Relaxed crystal structures

Y2AuZn16 (R3m), relaxed in r2SCAN:
{"group": "R3m", "cell": {"a": 8.889, "c": 13.021}, "sites": [["Y", "3a", 0, 0, 0], ["Y", "3a", 0, 0, 0.3263], ["Au", "3a", 0, 0, 0.5613], ["Zn", "3a", 0, 0, 0.7658], ["Zn", "9b", 0.162, 0.838, 0.15], ["Zn", "9b", 0.1683, 0.8317, 0.4969], ["Zn", "9b", 0.1709, 0.8291, 0.8437], ["Zn", "18c", 0.0379, 0.3708, 0.3299]]}

Ca2Zn2Te (P-6m2), no spin, relaxed in r2SCAN:
{"group": "P-6m2", "cell": {"a": 4.3, "c": 8.309}, "sites": [["Ca", "2g", 0, 0, 0.2623], ["Zn", "1c", "1/3", "2/3", 0], ["Zn", "1e", "2/3", "1/3", 0], ["Te", "1d", "1/3", "2/3", 0.5]]}

Ca2Zn2Te (R-3m), no spin, relaxed in r2SCAN:
{"group": "R-3m", "cell": {"a": 4.493, "c": 22.172}, "sites": [["Te", "3a", 0, 0, 0], ["Ca", "6c", 0, 0, 0.4164], ["Zn", "6c", 0, 0, 0.1656]]}

Sr3Au2Zn3 (Cmcm), relaxed in r2SCAN:
{"group": "Cmcm", "cell": {"a": 4.475, "b": 11.531, "c": 16.534}, "sites": [["Sr", "4c", 0, 0.0823, 0.25], ["Sr", "8f", 0, 0.3653, 0.0917], ["Au", "8f", 0, 0.3402, 0.6162], ["Zn", "4c", 0, 0.79, 0.25], ["Zn", "8f", 0, 0.0804, 0.053]]}

Y2Au2Zn15 (R-3m), relaxed in r2SCAN:
{"group": "R-3m", "cell": {"a": 8.934, "c": 13.071}, "sites": [["Y", "6c", 0, 0, 0.3405], ["Au", "6c", 0, 0, 0.111], ["Zn", "9d", 0.5, 0, 0.5], ["Zn", "18f", 0.2954, 0, 0], ["Zn", "18h", 0.1613, 0.8387, 0.4874]]}
